Relaxed structures from a DFT study of the aqueous cleavage of the Si-H bond of Si(GeH3)(SiH3)2-H (a cluster model of SiGe) by F⁻; 3 further explicit waters

They can include metastable forms and fragments. Learned potentials proposed many of the starting structures.

The reactants' complex (1 F, 1 Ge, 16 H, 3 O and 3 Si atoms, charge -1, singlet), relaxed in B3LYP-D4 in a continuum of water:
24
pbc="F F F"
Si -1.324 -0.724 -3.005
Si -0.408 0.486 -1.219
Si 0.424 2.543 -1.975
Ge 1.385 -0.781 -0.267
H -1.465 0.728 -0.202
F -0.883 -0.313 2.96
O -2.008 -2.014 1.358
O 0.113 1.991 2.299
O 1.327 -1.505 3.622
H -0.282 -0.964 -4.038
H -2.448 0.016 -3.639
H -1.835 -2.043 -2.542
H 1.048 3.305 -0.861
H 1.457 2.312 -3.021
H -0.658 3.377 -2.565
H 0.9 -2.153 0.245
H 2.051 -0.032 0.907
H 2.461 -1.028 -1.346
H -1.57 -1.349 1.961
H -1.293 -2.326 0.784
H -0.278 1.103 2.535
H 0.899 1.776 1.776
H 0.475 -1.05 3.368
H 1.912 -1.354 2.866

The products' complex (1 F, 1 Ge, 16 H, 3 O and 3 Si atoms, charge -1, singlet), relaxed in B3LYP-D4 in a continuum of water:
24
pbc="F F F"
Si -1.015 2.042 -0.018
Si 0.227 0.081 -0.352
Si 1.433 -0.116 -2.354
Ge -1.874 -0.841 -1.674
H 3.334 -2.42 -0.566
F 1.605 0.627 0.602
O 1.211 1.533 3.194
O 0.077 -1.224 0.744
O -0.774 -0.462 3.272
H -1.589 2.486 -1.321
H -0.276 3.207 0.554
H -2.166 1.778 0.894
H 0.815 0.793 -3.361
H 1.347 -1.497 -2.909
H 2.883 0.232 -2.283
H -1.956 -0.6 -3.222
H -3.294 -0.353 -1.213
H -2.047 -2.403 -1.588
H -0.501 -0.774 2.377
H 1.473 1.314 2.279
H -0.549 -1.911 0.471
H 0.483 0.896 3.362
H -1.655 -0.08 3.139
H 2.807 -2.307 -0.028

An intermediate (1 F, 1 Ge, 16 H, 3 O and 3 Si atoms, charge -1, singlet), relaxed in B3LYP-D4 in a continuum of water:
24
pbc="F F F"
Si 0.048 -2.188 -1.649
Si -0.868 -0.148 -0.966
Si -1.094 0.221 1.334
Ge -3.202 -1.19 -1.016
H -1.328 0.863 -1.956
F 0.824 0.723 -1.027
O 2.97 2.191 2.011
O 1.167 3.221 0.076
O 2.891 -0.096 0.477
H -0.256 -3.224 -0.622
H 1.524 -2.194 -1.857
H -0.575 -2.648 -2.924
H -2.172 1.218 1.594
H 0.124 0.703 2.044
H -1.513 -1.049 1.991
H -3.738 -1.475 -2.461
H -3.439 -2.562 -0.297
H -4.346 -0.304 -0.413
H 2.973 1.318 1.546
H 2.501 2.027 2.843
H 0.997 2.372 -0.383
H 1.782 2.966 0.798
H 2.126 0.147 -0.096
H 2.603 -0.89 0.952

A reactant or product on its own (1 F, 1 Ge, 9 H and 3 Si atoms, singlet), relaxed in B3LYP-D4 in a continuum of water:
14
pbc="F F F"
F -0.014 1.541 -1.654
Si -0.012 0.419 -0.438
Si -2.174 -0.5 -0.315
Si 0.555 1.531 1.556
Ge 1.613 -1.255 -0.992
H -2.186 -1.499 0.785
H -3.18 0.555 -0.024
H -2.536 -1.174 -1.59
H 0.573 0.529 2.654
H -0.442 2.585 1.879
H 1.9 2.156 1.447
H 1.259 -1.938 -2.328
H 3.021 -0.636 -1.105
H 1.623 -2.317 0.125
